Relaxed structures: Pmmn Cu3Sn(001) on P42/mnm RuO2(101)

1 cell of Cu3Sn(001) on 1 of RuO2(101), with [100] along [010]; the film is strained by +4.4% and −0.3% in the plane and −2.2% along its normal. The learned potential PET-MAD placed the film on the substrate, for up to three pairs of terminations. DFT then relaxed up to 6 Å on each side of the interface, with the rest of the substrate held and the rest of the film rigid, and the same atoms of each slab alone.

The interface (18 Cu, 20 O, 10 Ru and 6 Sn atoms), relaxed in r2SCAN+rVV10:
54
Lattice="4.4686 0 0 0 5.4444 0 0 0 38.4" pbc="T T F"
O 1.295 0.45 6.519
O 0.941 3.17 6.522
Ru 0.115 1.675 7.256
Ru 2.123 4.398 7.255
O 3.568 0.045 8.003
O 3.136 2.767 8.006
O 0.865 1.488 9.014
O 1.372 4.212 9.012
Ru 2.254 2.61 9.77
Ru 4.449 5.331 9.768
O 3.095 1.01 10.561
O 3.608 3.731 10.56
O 1.365 2.433 11.546
O 0.869 5.155 11.546
Ru 2.234 0.831 12.325
Ru 0 3.554 12.325
O 3.592 1.956 13.109
O 3.109 4.677 13.105
O 1.355 0.652 14.084
O 0.878 3.373 14.085
Ru 4.466 1.771 14.888
Ru 2.234 4.494 14.88
O 3.562 0.21 15.646
O 3.135 2.925 15.662
O 0.888 1.547 16.636
O 1.349 4.262 16.623
Ru 2.221 2.713 17.425
Ru 0.019 5.373 17.423
O 3.169 1.182 18.336
O 3.556 3.873 18.326
Sn 1.405 0.691 19.46
Cu 0.743 3.425 19.471
Cu 3.006 4.221 20.248
Cu 3.608 1.741 20.379
Cu 1.281 2.055 21.66
Cu 1.034 4.685 21.718
Cu 3.289 0.436 22.414
Sn 3.453 3.209 22.59
Sn 1.101 0.525 24.056
Cu 1.174 3.232 24.207
Cu 3.357 1.869 24.88
Cu 3.359 4.603 24.882
Cu 1.123 1.881 26.379
Cu 1.124 4.591 26.379
Cu 3.357 0.514 27.067
Sn 3.358 3.236 27.189
Sn 1.124 0.513 28.722
Cu 1.122 3.236 28.879
Cu 3.357 1.91 29.486
Cu 3.357 4.56 29.486
Cu 1.125 1.87 31.041
Cu 1.126 4.601 31.042
Cu 3.36 0.512 31.522
Sn 3.359 3.237 31.887

The strained slab of Pmmn Cu3Sn(001) alone (18 Cu and 6 Sn atoms), relaxed in r2SCAN+rVV10:
24
Lattice="4.4686 0 0 0 5.4444 0 0 0 25.6" pbc="T T F"
Sn 1.135 0.456 6.526
Cu 1.135 3.178 6.954
Cu 3.369 1.771 7.425
Cu 3.369 4.585 7.425
Cu 1.135 1.758 8.943
Cu 1.135 4.598 8.943
Cu 3.369 0.456 9.637
Sn 3.369 3.178 9.666
Sn 1.135 0.455 11.277
Cu 1.135 3.178 11.334
Cu 3.368 1.811 12.034
Cu 3.37 4.545 12.035
Cu 1.134 1.822 13.532
Cu 1.135 4.532 13.532
Cu 3.369 0.456 14.22
Sn 3.369 3.178 14.342
Sn 1.135 0.455 15.875
Cu 1.133 3.178 16.032
Cu 3.368 1.852 16.639
Cu 3.368 4.502 16.639
Cu 1.137 1.811 18.194
Cu 1.137 4.543 18.195
Cu 3.371 0.454 18.675
Sn 3.37 3.178 19.04
